Relaxed point defects in In2MgP4S12 (P2)

Each is one defect in a periodic cell, named by the atoms that it adds and removes. Nearby atoms may have rearranged, and its site needn't be the most stable one. Unless it was free, the lattice is the bulk crystal's, which may come from another functional.

P in place of one In atom (In5Mg3P13S36, charge -2), loosely relaxed in r2SCAN+rVV10:
57
Lattice="8.0193 0 -6.5165 0 10.5495 0 10.2091 0 6.6207" pbc="T T T"
P 7.953 7.558 -6.25
P 7.991 0.23 -5.433
S 6.352 7.417 -5.046
S 9.134 9.061 -5.008
S 6.094 0.202 -4.921
S 9.054 1.808 -4.845
S 5.89 3.579 -4.759
S 9.155 5.273 -4.762
S 2.317 7.046 -1.813
S 5.128 1.588 -1.715
S 8.094 3.553 -1.658
S 5.101 8.847 -1.693
S 11.126 1.485 -1.619
S 5.018 5.14 -1.573
S 11.003 5.182 -1.602
S 8.177 6.987 -1.587
S 8.084 10.492 -1.644
S 14.111 10.475 -1.558
S 14.23 3.605 -1.545
S 11.149 8.738 -1.531
S 14.232 7.007 -1.358
P 9.036 5.194 -1.067
P 2.977 5.302 -1.13
P 6.174 10.523 -1.131
P 12.211 10.433 -1.016
P 15.108 5.24 -0.743
Mg 3.052 8.961 -0.174
In 12.176 3.127 -0.009
In 6.029 3.242 0.039
In 6.037 7.041 -0.027
Mg 9.106 8.915 0.021
In 18.092 3.542 0.172
In 12.128 6.914 0.171
Mg 15.25 9.015 0.161
P 9.075 5.16 1.144
P 3.033 5.27 1.092
P 6.017 10.516 1.095
P 12.104 10.424 1.218
P 15.026 5.294 1.528
S 12.877 4.9 1.609
S 7.08 5.231 1.642
S 3.938 7.064 1.558
S 7.085 8.823 1.619
S 4.106 10.485 1.581
S 7.059 1.573 1.712
S 9.885 3.465 1.709
S 4.022 3.626 1.684
S 9.933 6.951 1.671
S 13.2 8.747 1.733
S 10.193 10.374 1.743
S 13.122 1.497 1.788
S 12.221 0.102 4.925
S 9.253 1.726 4.87
S 12.211 3.646 4.983
S 9.015 5.329 5.121
S 9.333 8.909 5.147
P 10.332 0.172 5.495

P in place of one In atom (In5Mg3P13S36, charge +1, atomic moments summing to 0.7 μB), loosely relaxed in r2SCAN+rVV10:
57
Lattice="8.0193 0 -6.5165 0 10.5495 0 10.2091 0 6.6207" pbc="T T T"
P 7.908 10.532 -5.415
S 8.933 8.703 -5.026
S 9.074 5.311 -4.89
S 6.022 10.548 -4.874
S 9.029 1.535 -4.81
S 5.067 1.615 -1.673
S 2.046 3.588 -1.662
S 8.119 3.607 -1.66
S 11.203 1.619 -1.649
S 14.253 3.609 -1.631
S 11.063 5.228 -1.569
S 4.913 5.283 -1.62
S 8.202 7.03 -1.571
S 5.065 8.837 -1.608
S 11.132 8.857 -1.565
S 8.027 10.524 -1.642
S 14.138 10.508 -1.595
S 1.985 7.045 -1.524
S 14.267 7.04 -1.549
P 9.064 5.248 -1.052
P 15.169 5.276 -1.056
P 6.127 10.548 -1.091
P 12.23 10.539 -1.053
P 2.937 5.259 -1.048
In 6.058 3.264 0.02
In 6.091 7.083 0.042
Mg 3.062 8.983 -0.008
In 12.159 3.262 0.069
In 12.138 7.083 0.066
Mg 9.114 9.023 0.05
Mg 15.163 8.982 0.097
P 15.291 5.257 1.145
P 5.996 10.544 1.147
P 12.102 -0.001 1.186
P 9.157 5.248 1.155
P 3.057 5.279 1.151
S 3.955 7.046 1.644
S 16.239 7.044 1.618
S 7.017 1.629 1.742
S 3.974 3.614 1.728
S 7.16 5.23 1.674
S 13.316 5.284 1.719
S 10.024 7.03 1.67
S 13.169 8.843 1.712
S 7.096 8.866 1.665
S 4.086 10.507 1.686
S 10.203 10.53 1.738
S 13.165 1.619 1.757
S 10.102 3.606 1.76
S 16.179 3.586 1.756
S 9.191 1.534 4.91
S 12.203 0.005 4.968
S 9.151 5.313 4.986
S 9.295 8.702 5.122
P 10.318 10.535 5.51
In 10.209 3.274 6.617
P 10.208 7.189 6.616

P in place of one In atom (In5Mg3P13S36, charge -1, atomic moments summing to 0.6 μB), loosely relaxed in r2SCAN+rVV10:
57
Lattice="8.0193 0 -6.5165 0 10.5495 0 10.2091 0 6.6207" pbc="T T T"
In 8.011 3.47 -6.505
P 7.861 7.452 -6.298
P 7.948 0.158 -5.41
S 6.191 7.304 -5.026
S 9.006 8.917 -5.005
S 6.05 0.158 -4.896
S 9.052 1.71 -4.821
S 5.944 3.548 -4.815
S 9.153 5.24 -4.785
S 5.108 1.592 -1.704
S 2.056 3.627 -1.671
S 2.234 7.041 -1.738
S 5.084 8.835 -1.663
S 11.133 1.554 -1.601
S 8.121 3.565 -1.649
S 14.201 3.602 -1.568
S 5.012 5.181 -1.601
S 11.033 5.2 -1.578
S 8.187 6.997 -1.581
S 8.063 10.496 -1.644
S 14.103 10.511 -1.571
S 11.141 8.79 -1.532
S 14.247 7.015 -1.427
P 9.05 5.215 -1.056
P 2.985 5.305 -1.116
P 6.155 10.522 -1.124
P 12.203 10.493 -1.02
P 15.134 5.236 -0.889
Mg 3.038 8.927 -0.11
In 6.037 3.248 0.023
In 6.042 7.039 -0.001
Mg 9.101 8.953 0.033
In 12.137 3.22 0.062
In 12.141 6.99 0.127
Mg 15.188 9.046 0.143
P 3.055 5.254 1.1
P 5.997 10.514 1.104
P 9.117 5.206 1.154
P 12.078 10.482 1.214
P 15.15 5.216 1.335
S 3.945 7.041 1.602
S 7.078 8.823 1.627
S 4.087 10.483 1.608
S 7.04 1.579 1.706
S 10 3.535 1.742
S 4.031 3.61 1.692
S 13.075 5.078 1.694
S 7.129 5.219 1.669
S 9.986 6.987 1.681
S 13.172 8.799 1.728
S 13.102 1.561 1.787
S 10.174 10.432 1.75
S 9.244 1.681 4.897
S 12.205 0.062 4.964
S 9.057 5.318 5.055
S 9.28 8.856 5.161
P 10.318 0.115 5.521

P in place of one S atom (In6Mg3P13S35, charge +1), loosely relaxed in r2SCAN+rVV10:
57
Lattice="8.0193 0 -6.5165 0 10.5495 0 10.2091 0 6.6207" pbc="T T T"
In 8.058 7.136 -6.445
P 8.243 0.167 -5.484
S 9.088 5.227 -4.884
S 9.049 1.843 -4.846
S 6.521 9.957 -4.614
P 8.469 8.875 -4.466
S 5.091 1.6 -1.693
S 2.113 3.605 -1.713
S 14.232 3.569 -1.656
S 2.095 7.034 -1.651
S 5.221 8.825 -1.669
S 11.193 1.583 -1.644
S 8.148 3.594 -1.637
S 11.066 5.222 -1.551
S 4.999 5.281 -1.591
S 14.145 10.495 -1.563
S 8.107 0.097 -1.502
S 8.202 7.023 -1.52
S 14.244 7 -1.548
S 11.144 8.827 -1.516
P 6.183 0.024 -1.07
P 3.001 5.272 -1.099
P 9.078 5.242 -1.024
P 15.128 5.226 -1.045
P 12.238 10.519 -1.029
Mg 3.188 8.955 -0.256
In 6.075 3.264 0.003
Mg 15.166 8.887 0.043
In 12.143 3.228 0.06
In 6.094 7.07 0.122
In 12.144 7.056 0.118
Mg 9.128 9.011 0.1
P 3.055 5.29 1.109
P 9.159 5.231 1.18
P 15.199 5.167 1.158
P 5.949 10.534 1.15
P 12.129 10.534 1.202
S 3.82 7.136 1.585
S 4.013 10.445 1.597
S 13.203 1.599 1.748
S 16.188 3.538 1.723
S 4.055 3.695 1.737
S 7.157 5.206 1.697
S 13.211 5.156 1.69
S 16.026 6.939 1.703
S 10.021 7.014 1.712
S 13.235 8.843 1.714
S 7.074 8.874 1.695
S 6.924 1.625 1.79
S 10.066 3.565 1.762
S 10.235 10.51 1.768
S 12.198 0.041 4.909
S 9.186 1.626 4.921
S 9.117 5.314 4.973
S 9.216 8.887 5.012
P 10.293 0.035 5.44
In 10.2 3.389 6.483

P in place of one S atom (In6Mg3P13S35, charge +3), loosely relaxed in r2SCAN+rVV10:
57
Lattice="8.0193 0 -6.5165 0 10.5495 0 10.2091 0 6.6207" pbc="T T T"
In 7.916 3.483 -6.424
In 7.987 7.136 -6.42
P 7.949 0.088 -5.262
S 9.016 5.328 -4.851
S 6.035 0.11 -4.778
S 9.021 1.735 -4.761
S 9.019 8.942 -4.801
S 14.24 3.73 -1.653
S 7.946 0.033 -1.609
S 14.012 0.128 -1.62
S 4.94 1.612 -1.572
S 11.072 1.766 -1.571
S 8.101 3.652 -1.643
S 4.875 5.16 -1.611
S 11.07 5.32 -1.576
S 2.021 6.999 -1.552
S 8.107 7.002 -1.565
S 5.063 8.755 -1.601
S 11.033 8.964 -1.575
S 14.259 7.195 -1.542
S 2.1 0.106 -1.419
P 5.993 10.467 -1.071
P 12.129 0.075 -1.046
P 2.966 5.25 -0.968
P 9.08 5.285 -1.043
P 15.131 5.411 -1.022
P 3.225 1.562 -0.137
In 12.144 7.175 0.015
In 8.888 1.906 0.098
In 12.339 3.456 0.054
In 5.988 6.758 0.062
Mg 3.034 8.69 0.075
Mg 9.011 8.83 0.083
Mg 15.164 9.149 0.092
P 6.053 0.014 1.122
P 12.045 0.11 1.168
P 3.043 5.074 1.242
P 9.088 5.329 1.172
P 15.192 5.385 1.196
S 4.001 0.082 1.504
S 10.059 0.043 1.671
S 6.884 1.727 1.713
S 10.12 3.643 1.714
S 13.198 5.383 1.711
S 3.95 6.932 1.674
S 10.072 7.046 1.688
S 16.041 7.167 1.73
S 6.936 8.831 1.703
S 13.067 8.977 1.723
S 13.046 1.72 1.809
S 16.046 3.685 1.784
S 7.195 5.247 1.791
S 9.232 1.752 4.981
S 12.128 3.648 4.951
S 9.086 5.399 4.976
S 9.33 9.01 5
P 10.204 0.17 5.672

P in place of one S atom (In6Mg3P13S35, charge -1), loosely relaxed in r2SCAN+rVV10:
57
Lattice="8.0193 0 -6.5165 0 10.5495 0 10.2091 0 6.6207" pbc="T T T"
In 8.022 3.25 -6.511
In 8.062 7.207 -6.39
P 7.989 10.492 -5.375
S 6.042 0.035 -4.906
S 9.152 5.16 -4.863
S 8.999 1.631 -4.841
S 5.927 3.601 -4.809
P 9.104 8.809 -4.772
S 5.085 1.6 -1.667
S 2.099 3.556 -1.678
S 11.167 1.616 -1.635
S 8.162 3.575 -1.637
S 14.264 3.615 -1.607
S 5.012 5.203 -1.596
S 11.069 5.234 -1.567
S 2.149 6.979 -1.642
S 8.202 7.008 -1.576
S 5.037 8.844 -1.577
S 11.138 8.847 -1.555
S 8.032 10.502 -1.643
S 14.116 10.519 -1.6
S 14.29 7.035 -1.516
P 3.002 5.226 -1.097
P 6.137 10.532 -1.088
P 12.222 10.545 -1.053
P 9.074 5.238 -1.048
P 15.175 5.269 -0.974
In 6.075 3.246 0.025
In 6.062 7.065 0.029
Mg 2.983 9.035 0.018
Mg 9.113 9.001 0.034
In 12.177 3.259 0.052
In 12.167 7.084 0.08
Mg 15.221 9.028 0.099
P 3.104 5.206 1.111
P 6.031 10.54 1.145
P 9.166 5.245 1.157
P 15.216 5.26 1.23
P 12.087 10.545 1.178
S 3.982 6.979 1.634
S 7.114 8.839 1.643
S 7.107 1.606 1.704
S 4.051 3.556 1.708
S 7.18 5.23 1.679
S 13.199 5.208 1.691
S 10.028 7.028 1.668
S 13.177 8.86 1.693
S 4.141 10.506 1.7
S 10.185 10.522 1.707
S 13.141 1.614 1.755
S 10.096 3.595 1.75
S 16.034 7.03 1.778
S 9.219 1.64 4.917
S 12.151 10.519 4.912
S 9.173 8.872 4.972
S 9.159 5.301 5.072
P 10.26 0.006 5.512

P in place of one S atom (In6Mg3P13S35, charge +4, atomic moments summing to 0.7 μB), loosely relaxed in r2SCAN+rVV10:
57
Lattice="8.0193 0 -6.5165 0 10.5495 0 10.2091 0 6.6207" pbc="T T T"
In 7.966 7.122 -6.415
P 7.974 0.061 -5.285
S 6.07 0.118 -4.773
S 9.082 1.717 -4.826
S 9.034 5.303 -4.842
S 9.038 8.916 -4.823
S 7.921 0.06 -1.616
S 14.008 0.125 -1.63
S 4.894 1.631 -1.574
S 11.068 1.769 -1.569
S 2.008 3.567 -1.598
S 8.11 3.659 -1.642
S 14.255 3.712 -1.648
S 4.918 5.165 -1.594
S 11.076 5.327 -1.574
S 2.002 6.92 -1.571
S 8.109 7.011 -1.56
S 5.056 8.759 -1.598
S 11.027 8.966 -1.58
S 2.079 0.094 -1.467
S 14.275 7.182 -1.545
P 12.125 0.075 -1.051
P 5.979 10.478 -1.067
P 3.024 5.235 -0.95
P 9.088 5.292 -1.037
P 15.13 5.396 -1.014
P 3.174 1.524 -0.199
In 12.342 3.454 0.049
In 12.14 7.18 0.009
Mg 3.028 8.68 0.036
In 8.896 1.922 0.112
In 6.027 6.778 0.087
Mg 9.015 8.841 0.084
Mg 15.142 9.153 0.089
In 18.059 3.481 0.223
P 6.038 0.06 1.124
P 12.042 0.113 1.163
P 9.098 5.339 1.18
P 15.186 5.384 1.209
P 3.057 5.097 1.274
S 3.964 0.135 1.477
S 10.052 0.051 1.669
S 6.852 1.776 1.704
S 10.129 3.652 1.723
S 13.196 5.383 1.717
S 3.95 6.948 1.689
S 10.072 7.058 1.694
S 16.048 7.166 1.74
S 6.905 8.874 1.717
S 13.059 8.976 1.72
S 13.051 1.719 1.801
S 16.033 3.683 1.825
S 7.201 5.248 1.801
S 9.213 1.755 4.987
S 9.101 5.385 4.999
S 9.329 8.994 4.981
P 10.179 0.159 5.646

S in place of one Mg atom (In6Mg2P12S37, charge +2), loosely relaxed in r2SCAN+rVV10:
57
Lattice="8.0193 0 -6.5165 0 10.5495 0 10.2091 0 6.6207" pbc="T T T"
In 8.016 3.338 -6.504
P 7.971 0.062 -5.319
S 5.972 3.585 -4.853
S 9.165 8.928 -4.917
S 9.001 1.681 -4.77
S 9.123 5.262 -4.844
S 6.08 10.455 -4.818
S 11.162 1.588 -1.654
S 5.095 1.675 -1.721
S 2.057 3.6 -1.663
S 2.084 7.001 -1.667
S 8.022 10.462 -1.667
S 8.123 3.583 -1.63
S 14.219 3.561 -1.606
S 11.041 5.23 -1.568
S 4.971 5.258 -1.639
S 14.287 7.009 -1.558
S 11.127 8.831 -1.559
S 4.941 8.924 -1.573
S 14.113 10.488 -1.617
S 8.162 7.027 -1.541
S 2.117 0.032 -1.416
P 6.128 0.058 -1.171
P 2.983 5.266 -1.09
P 12.214 10.526 -1.05
P 9.056 5.24 -1.031
P 15.144 5.225 -1.038
In 6.074 3.335 0.014
In 0.038 7.003 -0.016
In 6.039 7.011 0.045
S 3.034 9.233 0.02
In 12.146 3.237 0.063
In 12.155 7.063 0.074
Mg 9.136 8.959 0.071
Mg 15.168 8.961 0.059
P 6.034 10.52 1.041
P 3.091 5.267 1.124
P 9.156 5.228 1.173
P 15.248 5.241 1.166
P 12.094 10.527 1.181
S 3.963 0.034 1.445
S 4.014 3.602 1.697
S 10.079 3.563 1.742
S 7.158 5.209 1.701
S 13.265 5.231 1.71
S 3.991 7.003 1.697
S 10.016 7.011 1.692
S 16.141 7.03 1.669
S 7.014 8.849 1.658
S 13.185 8.838 1.698
S 10.194 10.487 1.747
S 6.823 1.608 1.835
S 13.14 1.595 1.779
S 9.462 1.605 4.813
S 9.123 5.204 4.947
S 9.277 8.845 4.997
P 10.256 10.52 5.607

S in place of one Mg atom (In6Mg2P12S37, charge -2), loosely relaxed in r2SCAN+rVV10:
57
Lattice="8.0193 0 -6.5165 0 10.5495 0 10.2091 0 6.6207" pbc="T T T"
P 7.869 0.163 -5.278
S 9.059 5.424 -5.06
S 8.866 1.853 -4.808
S 8.6 9.038 -4.357
S 5.357 8.767 -1.838
S 5.093 1.537 -1.66
S 11.235 1.523 -1.67
S 8.179 3.532 -1.671
S 2.125 3.368 -1.642
S 14.142 3.609 -1.647
S 5.041 5.093 -1.595
S 11.064 5.181 -1.597
S 8.185 6.954 -1.609
S 14.281 7.025 -1.509
S 11.142 8.766 -1.538
S 14.171 10.382 -1.498
S 8.098 0.161 -1.421
P 3.007 5.098 -1.188
P 9.074 5.201 -1.084
P 6.158 10.466 -1.061
P 15.15 5.227 -1.02
P 12.259 10.449 -1.041
S 2.736 10.189 -0.321
In 6.082 3.165 0.017
In 12.147 3.224 0.031
In 5.978 7.095 -0.028
Mg 9.1 8.934 -0.006
In 12.182 7.014 0.08
In 1.612 8.014 0.143
Mg 15.316 8.844 0.252
P 3.014 5.183 1.033
P 9.128 5.19 1.121
P 15.199 5.261 1.194
P 5.97 10.41 1.213
P 12.071 10.48 1.176
S 3.842 7.01 1.508
S 7.124 5.173 1.61
S 13.16 5.152 1.649
S 9.999 6.96 1.649
S 7.163 8.746 1.618
S 16.114 0.229 1.661
S 13.097 1.572 1.74
S 10.041 3.526 1.713
S 3.961 3.564 1.691
S 16.054 3.556 1.743
S 13.144 8.803 1.74
S 10.162 10.459 1.691
S 6.966 1.543 1.79
S 16.062 6.936 1.81
S 4.198 10.167 1.988
S 11.861 0.221 4.621
S 12.356 6.742 4.656
S 9.062 5.254 4.922
S 8.913 1.602 4.98
S 9.401 8.704 5.28
P 10.051 0.062 5.552
In 10.071 3.417 6.52

S in place of one Mg atom (In6Mg2P12S37, charge +1, atomic moments summing to 0.7 μB), relaxed in r2SCAN+rVV10:
57
Lattice="8.0193 0 -6.5165 0 10.5495 0 10.2091 0 6.6207" pbc="T T T"
In 8.029 3.303 -6.444
In 8.106 7.053 -6.433
P 7.899 0.007 -5.23
S 5.948 3.585 -4.822
S 9.149 5.233 -4.819
S 8.983 1.623 -4.713
S 8.834 8.844 -4.618
S 5.267 8.84 -1.865
S 5.11 1.617 -1.778
S 11.198 1.585 -1.661
S 8.145 3.585 -1.664
S 4.945 5.233 -1.661
S 8.144 0.106 -1.564
S 2.049 3.564 -1.632
S 14.233 3.564 -1.599
S 11.069 5.213 -1.57
S 2.06 6.977 -1.642
S 8.186 7.01 -1.577
S 11.142 8.823 -1.567
S 14.128 10.472 -1.61
S 14.305 7.008 -1.533
S 2.128 0.121 -1.393
P 6.199 0.006 -1.257
P 9.074 5.239 -1.056
P 2.957 5.252 -1.09
P 12.23 10.512 -1.05
P 15.162 5.222 -1.013
In 6.061 3.302 -0.048
In 5.991 7.058 -0.045
Mg 9.118 8.955 0.04
S 3.039 9.439 0.016
In 12.148 3.24 0.066
In 12.154 7.057 0.07
Mg 15.189 8.954 0.092
P 6.023 10.52 0.967
P 9.14 5.224 1.147
P 3.115 5.252 1.122
P 15.228 5.239 1.19
P 12.079 10.514 1.18
S 3.951 0.124 1.423
S 7.142 5.221 1.637
S 6.975 8.841 1.62
S 16.162 0.105 1.696
S 6.874 1.59 1.747
S 4.024 3.564 1.66
S 10.064 3.563 1.734
S 13.234 5.215 1.707
S 4.014 6.976 1.674
S 10 7.009 1.666
S 16.117 7.01 1.709
S 13.168 8.828 1.703
S 10.181 10.475 1.739
S 13.11 1.59 1.787
S 9.416 1.585 4.898
S 9.141 5.215 5.013
S 9.318 8.835 5.035
P 10.267 10.517 5.684

S in place of one Mg atom (In6Mg2P12S37, charge -1, atomic moments summing to 0.6 μB), loosely relaxed in r2SCAN+rVV10:
57
Lattice="8.0193 0 -6.5165 0 10.5495 0 10.2091 0 6.6207" pbc="T T T"
P 7.856 0.151 -5.235
S 9.065 5.432 -5.039
S 8.948 1.804 -4.88
S 8.701 9.068 -4.346
S 5.48 8.762 -1.891
S 5.094 1.533 -1.672
S 11.237 1.528 -1.658
S 8.179 3.553 -1.674
S 2.107 3.392 -1.629
S 14.151 3.59 -1.622
S 5.031 5.101 -1.618
S 11.074 5.188 -1.575
S 8.195 6.968 -1.587
S 14.274 7.017 -1.499
S 11.136 8.774 -1.518
S 14.156 10.375 -1.506
S 8.155 0.196 -1.417
P 3.006 5.112 -1.192
P 9.083 5.211 -1.068
P 6.214 10.49 -1.107
P 15.147 5.219 -1.017
P 12.248 10.453 -1.018
S 2.839 9.791 -0.552
In 6.079 3.197 0
In 18.079 3.428 0.015
In 5.986 7.088 -0.029
Mg 9.093 8.942 0.042
In 12.142 3.225 0.052
In 12.17 7.014 0.098
In 1.253 7.78 0.14
Mg 15.26 8.833 0.26
P 3.043 5.23 1.03
P 9.12 5.198 1.137
P 5.968 10.465 1.146
P 15.211 5.259 1.195
P 12.071 10.485 1.203
S 3.819 7.073 1.469
S 7.113 5.19 1.62
S 7.084 8.785 1.644
S 16.112 0.215 1.697
S 10.037 3.536 1.731
S 3.966 3.614 1.709
S 16.076 3.553 1.747
S 13.18 5.153 1.669
S 9.988 6.972 1.668
S 10.169 10.457 1.748
S 6.973 1.566 1.763
S 13.096 1.576 1.771
S 16.084 6.939 1.798
S 13.141 8.805 1.768
S 4.1 10.373 1.779
S 12.356 6.749 4.636
S 11.906 0.276 4.781
S 9.063 5.239 4.919
S 8.976 1.577 4.952
S 9.382 8.688 5.26
P 10.031 0.036 5.628

S in place of one In atom (In5Mg3P12S37, charge +1), loosely relaxed in r2SCAN+rVV10:
57
Lattice="8.0193 0 -6.5165 0 10.5495 0 10.2091 0 6.6207" pbc="T T T"
P 7.896 10.479 -5.423
S 8.923 1.776 -5.074
S 6.032 0.015 -4.86
S 9.133 5.24 -4.807
S 9.044 8.911 -4.842
S 5.071 1.627 -1.67
S 2.086 3.564 -1.669
S 8.031 0.004 -1.65
S 11.172 1.624 -1.638
S 8.138 3.601 -1.647
S 14.206 3.604 -1.619
S 4.961 5.247 -1.619
S 11.062 5.239 -1.574
S 2.086 7.019 -1.586
S 8.2 7.035 -1.581
S 5.057 8.857 -1.604
S 14.125 10.507 -1.586
S 14.263 7.038 -1.534
S 11.13 8.868 -1.547
P 6.132 0.011 -1.093
P 2.984 5.241 -1.056
P 9.068 5.257 -1.054
P 12.219 0.009 -1.042
P 15.153 5.256 -1.046
S 0.01 3.018 -0.002
In 6.085 3.273 0.031
In 6.097 7.087 0.037
Mg 3.071 8.964 0.022
Mg 9.114 9.044 0.049
In 12.143 3.276 0.065
In 12.135 7.087 0.069
Mg 15.153 8.966 0.085
P 6.012 0.009 1.143
P 12.096 0.016 1.193
P 15.24 5.241 1.164
P 3.077 5.255 1.152
P 9.16 5.257 1.154
S 3.965 7.039 1.636
S 10.195 0.006 1.746
S 7.058 1.625 1.736
S 4.027 3.606 1.724
S 10.089 3.602 1.749
S 7.165 5.238 1.673
S 13.259 5.25 1.722
S 10.028 7.035 1.677
S 16.138 7.022 1.688
S 7.102 8.87 1.652
S 13.168 8.861 1.711
S 4.106 10.508 1.687
S 13.153 1.635 1.768
S 16.139 3.571 1.782
S 9.095 5.246 4.906
S 9.181 8.91 4.947
S 12.197 0.014 4.966
S 9.307 1.775 5.179
P 10.33 10.479 5.526
In 10.206 6.916 6.62

S in place of one In atom (In5Mg3P12S37, charge -1), relaxed in r2SCAN+rVV10:
57
Lattice="8.0193 0 -6.5165 0 10.5495 0 10.2091 0 6.6207" pbc="T T T"
P 7.879 10.319 -5.255
S 9.19 5.273 -4.807
S 9.024 8.697 -4.806
S 5.969 10.281 -4.788
S 8.602 1.581 -4.555
S 5.051 1.663 -1.707
S 14.151 3.639 -1.665
S 8.119 3.667 -1.681
S 8.02 0.037 -1.626
S 11.207 1.683 -1.628
S 11.036 5.264 -1.63
S 5.072 5.389 -1.605
S 14.253 7.045 -1.576
S 2.121 7.106 -1.582
S 8.211 7.105 -1.583
S 5.043 8.906 -1.585
S 11.11 8.933 -1.585
S 14.136 10.513 -1.58
P 3.033 5.305 -1.197
P 12.231 0.049 -1.051
P 6.104 0.06 -1.101
P 9.063 5.313 -1.084
P 15.149 5.255 -1.037
S 0.717 2.512 0.034
In 6.03 3.357 -0.044
In 6.1 7.142 0.042
In 12.126 7.106 -0.033
In 12.203 3.321 0.1
In 18.208 6.815 0.097
Mg 3.037 8.935 0.094
Mg 15.14 8.88 0.063
Mg 9.12 9.077 0.05
P 3.071 5.277 1.043
P 5.991 0.074 1.129
P 9.154 5.294 1.124
P 12.094 0.032 1.179
P 15.184 5.189 1.183
S 4.005 3.602 1.612
S 13.142 5.341 1.599
S 4.018 7.027 1.62
S 10.024 7.07 1.64
S 7.102 8.943 1.645
S 4.092 0.022 1.686
S 10.188 0.056 1.722
S 7.037 1.702 1.681
S 10.054 3.615 1.692
S 7.175 5.285 1.657
S 16.07 6.985 1.661
S 13.11 8.852 1.676
S 13.184 1.621 1.76
S 15.986 3.583 1.855
S 12.467 3.767 4.554
S 9.07 5.216 4.903
S 9.172 8.851 5.02
S 12.158 10.436 5.025
S 9.396 1.787 5.538
P 10.296 10.425 5.65

S in place of one In atom (In5Mg3P12S37, charge -3), loosely relaxed in r2SCAN+rVV10:
57
Lattice="8.0193 0 -6.5165 0 10.5495 0 10.2091 0 6.6207" pbc="T T T"
P 8.088 0.18 -5.499
S 6.158 0.311 -5.005
S 9.106 1.84 -4.928
S 9.169 5.357 -4.898
S 6.74 7.534 -4.883
S 9.124 9.097 -4.923
S 11.213 1.491 -1.782
S 5.144 1.591 -1.687
S 2.181 3.603 -1.689
S 8.148 3.557 -1.658
S 14.213 3.646 -1.655
S 2.231 6.988 -1.717
S 8.074 10.477 -1.683
S 11.052 5.208 -1.615
S 8.209 6.994 -1.603
S 5.069 8.84 -1.631
S 11.186 8.753 -1.577
S 14.193 10.402 -1.613
S 5.103 5.131 -1.487
S 14.362 7.052 -1.348
P 9.068 5.217 -1.088
P 3.047 5.291 -1.106
P 6.178 10.51 -1.127
P 12.293 10.451 -1.116
P 15.201 5.231 -0.909
In 12.105 3.167 -0.118
Mg 2.893 8.938 -0.12
In 0.058 3.492 -0.037
In 6.051 7.058 0.013
Mg 9.144 8.938 -0.028
In 6.038 3.23 0.078
In 12.227 7.034 0.124
Mg 15.6 8.977 0.171
P 9.151 5.203 1.116
P 3.074 5.259 1.107
P 6.042 10.499 1.099
P 12.117 10.5 1.102
P 15.001 5.028 1.304
S 13.117 1.598 1.647
S 12.95 4.933 1.585
S 10.036 6.977 1.648
S 3.979 7.053 1.59
S 7.152 8.818 1.599
S 4.146 10.439 1.611
S 10.209 10.465 1.622
S 7.097 1.564 1.704
S 10.005 3.503 1.654
S 4.074 3.628 1.743
S 7.182 5.234 1.671
S 13.244 8.863 1.661
S 16.106 3.482 1.798
S 15.167 6.772 2.333
S 9.361 1.823 4.844
S 12.256 0.086 4.88
S 9.305 9.032 4.861
S 9.109 5.34 5.102
P 10.323 0.12 5.399

S in place of one In atom (In5Mg3P12S37, charge -2, atomic moments summing to 0.7 μB), relaxed in r2SCAN+rVV10:
57
Lattice="8.0193 0 -6.5165 0 10.5495 0 10.2091 0 6.6207" pbc="T T T"
P 8.022 0.144 -5.466
S 6.84 7.508 -5.55
S 6.102 0.24 -4.945
S 9.084 1.754 -4.875
S 9.028 9.009 -4.865
S 5.951 3.455 -4.815
S 9.183 5.242 -4.849
S 2.04 0.062 -1.659
S 11.125 1.546 -1.693
S 5.121 1.591 -1.683
S 2.185 3.585 -1.691
S 2.185 6.982 -1.689
S 14.113 10.516 -1.686
S 8.167 3.563 -1.648
S 14.184 3.619 -1.592
S 11.067 5.225 -1.59
S 8.202 7.003 -1.587
S 5.061 8.836 -1.615
S 11.166 8.785 -1.566
S 8.056 10.491 -1.647
S 5.073 5.168 -1.523
S 14.339 7.023 -1.394
P 9.078 5.23 -1.073
P 3.027 5.29 -1.101
P 6.154 10.514 -1.107
P 12.228 10.506 -1.103
P 15.208 5.217 -0.932
Mg 2.888 8.881 -0.071
In 6.068 3.231 0.041
In 12.106 3.21 -0.03
In 0.107 3.452 -0.047
In 6.041 7.057 0.035
Mg 9.132 8.962 0.009
Mg 15.431 9.184 -0.004
In 12.225 7.045 0.112
P 3.082 5.231 1.113
P 9.165 5.225 1.134
P 6.01 10.502 1.117
P 12.125 10.515 1.124
P 15.116 5.03 1.301
S 3.955 7.033 1.618
S 7.124 8.82 1.622
S 13.288 8.879 1.624
S 4.108 10.443 1.625
S 7.07 1.566 1.714
S 13.129 1.606 1.693
S 10.05 3.54 1.694
S 4.105 3.61 1.72
S 13.088 5.031 1.687
S 7.191 5.228 1.675
S 10.052 6.998 1.658
S 10.231 10.453 1.682
S 15.534 6.837 2.236
S 9.29 9.014 4.839
S 9.342 1.783 4.884
S 9.094 5.248 5.001
P 10.311 0.087 5.429
